Computed properties of Cu3BiTe4 (I-42m)

Cu3BiTe4 was modelled from Cu3BiS4 (I-42m; itself a constructed crystal) by replacing S by Te.

Method
VASP relaxed the cell in r2SCAN, with PBE PAW potentials (Cu, Te, Bi_d), a 520 eV cutoff, Gaussian smearing of 0.1 eV. A copy was also relaxed with PBEsol (VASP) and the machine-learned potential MACE-MPA-0.

Computing times, on virtual CPUs of a shared Intel Xeon server
Method | k-points | One run
r2SCAN (VASP) | 8×8×8 | not given
r2SCAN (GPAW) | 8×8×8 | 13 min on 8 CPUs
PBEsol (VASP) | 8×8×8 | not given
OFR2 (VASP) | 8×8×8 | not given
HSE06 (VASP) | 4×4×4 | not given
MACE-MPA-0 | n/a | under 1 s on 1 CPU
One run is the wall time to compute the 8-atom cell from scratch, at fixed geometry with those k-points, plus any analysis of its bands, orbitals and charges, which differs between methods.

The density of states is a broadened average over interpolated bands, and can be 20% or more from the value at the Fermi level itself.

Structure
Tetragonal, I-42m (No. 121), with a = 6.128 Å, c = 12.205 Å
Te 8i (0.279, 0.279, 0.1389)
Cu 2b (0, 0, 1/2), 4d (0, 1/2, 1/4)
Bi 2a (0, 0, 0)

Properties
Formation energy (eV/atom): r2SCAN gives −0.101, PBEsol gives −0.022, MACE-MPA-0 gives −0.084
Volume per atom (Å³): r2SCAN gives 28.64, PBEsol gives 27.87, MACE-MPA-0 gives 29.49
Bulk modulus (GPa): MACE-MPA-0 gives 40
Density of states at E_F (states/eV per atom): r2SCAN gives 0.55, PBEsol gives 0.56

It has no band gap in r2SCAN, and the states at the Fermi level are mainly Te p and Cu d.

Stability
At 0 K, MACE-MPA-0 finds no imaginary vibration in a supercell of 64 atoms.